Relaxed structures: R-3c LaAlO3(0001) on Fm-3m K2Pt(111)

2 cells of LaAlO3(0001) on 2 of K2Pt(111), with [2-1-10] along [10-1]; the film is strained by −0.9% and −0.9% in the plane and +0.5% along its normal. The learned potential PET-MAD placed the film on the substrate, for up to three pairs of terminations. DFT then relaxed up to 6 Å on each side of the interface, with the rest of the substrate held and the rest of the film rigid, and the same atoms of each slab alone.

The interface (18 Al, 24 K, 18 La, 54 O and 12 Pt atoms), relaxed in r2SCAN+rVV10:
126
Lattice="5.2999 0 0 0 9.1797 0 0 0 60.48" pbc="T T F"
K 0.008 0.014 7.395
K 2.658 4.604 7.395
Pt 2.655 1.543 8.553
Pt 0.005 6.133 8.553
K 0.01 3.073 9.632
K 2.66 7.663 9.632
K 2.65 1.532 11.785
K 0.001 6.122 11.785
Pt 0 3.06 12.853
Pt 2.65 7.65 12.853
K 0 0 13.935
K 2.65 4.59 13.935
K 0 3.06 16.098
K 2.65 7.65 16.098
Pt 0 0 17.18
Pt 2.65 4.59 17.18
K 2.65 1.53 18.262
K 0 6.12 18.262
K 0 0 20.426
K 2.65 4.59 20.426
Pt 2.65 1.53 21.508
Pt 0 6.12 21.508
K 0 3.06 22.589
K 2.65 7.65 22.589
K 2.65 1.53 24.753
K 0 6.12 24.753
Pt 0 3.06 25.835
Pt 2.65 7.65 25.835
K 0.024 0.033 26.823
K 2.636 4.558 26.857
K 2.746 7.655 29.006
K 5.256 3.068 29.269
Pt 0.181 0.091 29.904
Pt 2.576 4.589 30.274
K 2.922 0.777 31.549
K 5.298 6.721 31.503
O 2.732 7.134 32.83
La 2.593 4.681 32.901
O 0 4.734 33.373
O 3.585 2.54 33.457
Al 5.049 3.192 34.371
Al 2.649 7.621 34.459
O 1.399 3.691 35.274
O 4.019 8.307 35.307
O 1.389 8.521 35.285
La 2.621 1.603 35.388
O 5.246 1.619 35.354
O 2.505 6.094 35.352
La 5.264 6.08 35.436
O 4.069 3.975 35.642
Al 5.282 0.032 36.334
Al 2.581 4.597 36.476
O 3.877 0.712 37.503
O 1.145 5.266 37.496
O 0.065 7.676 37.528
O 1.224 0.833 37.569
La 5.266 3.026 37.58
O 2.652 3.084 37.595
O 3.779 5.526 37.632
La 2.608 7.704 37.599
Al 2.601 1.548 38.649
Al 5.236 6.141 38.65
O 3.993 2.215 39.749
O 1.343 6.805 39.749
O 2.504 0.02 39.752
La 5.26 0.017 39.751
O 1.339 2.407 39.751
La 2.61 4.607 39.751
O 5.154 4.61 39.752
O 3.989 6.997 39.751
Al 5.262 3.077 40.845
Al 2.612 7.667 40.845
O 0.073 1.545 41.939
La 2.611 1.546 41.939
O 3.884 3.745 41.94
O 1.231 3.939 41.937
O 2.723 6.134 41.939
La 5.261 6.136 41.939
O 1.234 8.335 41.94
O 3.881 8.529 41.937
Al 5.262 0.016 43.033
Al 2.612 4.606 43.033
O 1.343 0.685 44.126
O 3.989 0.877 44.127
O 2.504 3.08 44.129
La 5.26 3.077 44.127
O 3.993 5.275 44.126
O 1.339 5.467 44.127
La 2.61 7.667 44.127
O 5.154 7.67 44.129
Al 2.612 1.547 45.222
Al 5.262 6.137 45.222
O 2.723 0.015 46.315
La 5.261 0.016 46.315
O 1.234 2.215 46.317
O 3.881 2.41 46.313
O 0.073 4.604 46.315
La 2.611 4.606 46.315
O 3.884 6.805 46.317
O 1.231 6.999 46.313
Al 5.267 3.077 47.416
Al 2.633 7.667 47.409
La 5.264 6.091 48.444
O 4.085 8.273 48.426
O 5.188 1.544 48.458
La 2.604 1.599 48.482
O 1.342 3.79 48.495
O 3.986 3.926 48.542
O 2.499 6.138 48.54
O 1.424 8.548 48.542
Al 5.288 0.033 49.544
Al 2.59 4.592 49.722
O 3.799 0.598 50.445
La 2.618 7.697 50.623
O 1.149 0.95 50.742
O 2.653 3.005 50.699
La 5.236 3.048 50.708
O 3.868 5.505 50.735
O 0.102 7.719 50.68
O 1.196 5.28 50.782
Al 5.234 6.181 51.601
Al 2.829 1.456 51.687
O 4.333 2.033 52.572
O 2.441 0.005 52.713
La 0.073 9.096 52.885
O 5.155 6.872 53.146

The strained slab of R-3c LaAlO3(0001) alone (18 Al, 18 La and 54 O atoms), relaxed in r2SCAN+rVV10:
90
Lattice="5.2999 0 0 0 9.1797 0 0 0 33.6" pbc="T T F"
O 2.801 6.919 6.685
La 2.517 4.705 6.868
O 0.126 4.657 7.119
O 3.566 2.625 7.247
Al 5.06 3.193 8.143
Al 2.655 7.624 8.22
O 1.385 8.531 9.025
La 2.641 1.583 9.104
O 5.232 1.631 9.12
O 1.443 3.681 9.062
O 4.009 8.315 9.093
O 2.475 6.103 9.152
La 5.266 6.123 9.175
O 4.096 4.041 9.391
Al 5.292 0.045 10.106
Al 2.596 4.604 10.273
O 3.896 0.713 11.278
O 1.243 0.848 11.323
La 5.279 3.038 11.346
O 1.149 5.26 11.272
O 0.088 7.68 11.283
O 2.691 3.094 11.364
O 3.785 5.546 11.406
La 2.618 7.717 11.37
Al 2.618 1.559 12.411
Al 5.248 6.149 12.416
O 2.516 0.032 13.52
La 5.272 0.029 13.518
O 4.005 2.227 13.517
O 1.352 2.419 13.518
La 2.622 4.619 13.518
O 5.166 4.622 13.52
O 1.355 6.816 13.517
O 4.002 7.009 13.518
Al 5.274 3.088 14.612
Al 2.624 7.678 14.612
O 0.085 1.556 15.706
La 2.623 1.557 15.706
O 3.897 3.757 15.708
O 1.243 3.951 15.704
O 2.735 6.146 15.706
La 5.273 6.147 15.706
O 1.247 8.347 15.708
O 3.893 8.541 15.704
Al 5.274 0.028 16.801
Al 2.624 4.618 16.801
O 1.355 0.697 17.893
O 4.002 0.889 17.894
O 2.516 3.092 17.896
La 5.272 3.089 17.895
O 4.005 5.287 17.893
O 1.352 5.479 17.894
La 2.622 7.679 17.895
O 5.166 7.681 17.896
Al 2.624 1.558 18.989
Al 5.274 6.148 18.989
O 2.735 0.026 20.082
La 5.273 0.027 20.083
O 1.247 2.227 20.084
O 3.893 2.421 20.081
O 0.085 4.616 20.082
La 2.623 4.617 20.083
O 3.897 6.817 20.084
O 1.243 7.011 20.081
Al 5.279 3.088 21.183
Al 2.645 7.678 21.176
La 2.616 1.611 22.249
O 5.201 1.556 22.225
La 5.276 6.103 22.211
O 4.097 8.285 22.193
O 1.354 3.802 22.263
O 3.999 3.938 22.309
O 2.511 6.15 22.307
O 1.436 8.56 22.309
Al 0 0.045 23.311
Al 2.602 4.603 23.489
O 3.811 0.61 24.212
O 0.114 7.731 24.447
La 2.63 7.708 24.39
O 1.161 0.962 24.51
O 2.666 3.017 24.466
La 5.248 3.059 24.475
O 1.208 5.292 24.549
O 3.88 5.517 24.503
Al 5.246 6.192 25.368
Al 2.841 1.468 25.455
O 4.346 2.045 26.339
O 2.454 0.016 26.48
La 0.085 9.108 26.652
O 5.168 6.884 26.913
